Relaxed surfaces of LaYO2 (R-3m)

Miller indices refer to the conventional cell with roughly a = 3.8 Å, c = 19.5 Å. A slab's termination, or an adsorbate's site, needn't be the most stable one. Unless it was free, the lattice is the bulk crystal's, which may come from another functional.

A (10-11) slab (8 La, 16 O and 8 Y atoms), relaxed in r2SCAN:
32
Lattice="3.8571 0 0 0 13.19 0 0 0 29.543" pbc="T T F"
Y 0 9.449 8.268
O 0 7.468 8.73
La 1.929 6.517 9.839
La 0 13.042 9.983
O 0 10.504 10.134
O 1.929 12.438 11.019
O 0 5.629 11.084
Y 1.929 10.136 11.234
Y 0 3.528 11.559
O 0 1.328 11.744
O 1.929 7.983 11.658
La 0 7.148 13.121
La 1.929 0.522 13.169
O 1.929 6.333 14.36
O 0 12.895 14.41
Y 1.929 4.159 14.738
Y 0 10.723 14.805
O 1.929 1.986 15.133
O 0 8.549 15.183
La 0 1.17 16.374
La 1.929 7.734 16.422
O 1.929 0.363 17.799
O 0 6.899 17.885
Y 1.929 11.354 17.984
Y 0 4.746 18.309
O 0 2.444 18.524
O 1.929 9.252 18.459
O 1.929 4.378 19.409
La 1.929 1.84 19.56
La 0 8.365 19.704
O 1.929 7.413 20.813
Y 1.929 5.432 21.276

A (10-11) slab with La beyond the crystal's formula (5 La, 8 O and 4 Y atoms), relaxed in r2SCAN:
17
Lattice="3.8571 0 0 -1.9285 6.595 0 0 0 28.8095" pbc="T T F"
La 1.929 6.505 7.941
O 0 5.691 8.877
Y 0 3.492 9.422
O 0 1.3 9.704
La 1.929 0.536 11.167
O 1.929 6.3 12.372
Y 1.929 4.119 12.67
O 1.929 1.963 13.1
La 0 1.128 14.405
O 1.929 0.293 15.709
Y 0 4.732 16.139
O 0 2.551 16.438
La 1.929 1.72 17.643
O 0 0.956 19.106
Y 1.929 5.359 19.388
O 1.929 3.16 19.933
La 0 2.346 20.869

A (10-11) slab with La2O2 beyond the crystal's formula (8 La, 14 O and 6 Y atoms), relaxed in r2SCAN:
28
Lattice="6.8712 0 0 2.1651 7.4041 0 0 0 29.543" pbc="T T F"
La 6.802 0.042 9.954
La 7.551 3.804 9.984
O 5.37 4.455 10.367
O 6.538 1.992 10.991
O 7.708 5.884 10.96
Y 4.397 2.805 11.344
Y 5.525 6.341 11.405
O 2.283 3.389 11.617
O 3.442 6.986 11.683
La 1.1 1.696 13.142
La 2.121 5.397 13.173
O 6.629 0.086 14.36
O 7.695 3.761 14.384
Y 4.526 0.701 14.734
Y 5.593 4.377 14.809
O 2.424 1.317 15.159
O 3.49 4.992 15.183
La 2.147 3.382 16.401
La 3.292 7.085 16.37
O 0.965 1.689 17.926
O 1.971 5.497 17.86
Y 6.759 6.141 18.138
Y 5.722 2.273 18.199
O 3.581 3.086 18.552
O 4.576 6.598 18.583
O 4.749 0.623 19.176
La 2.568 1.274 19.559
La 3.317 5.036 19.589
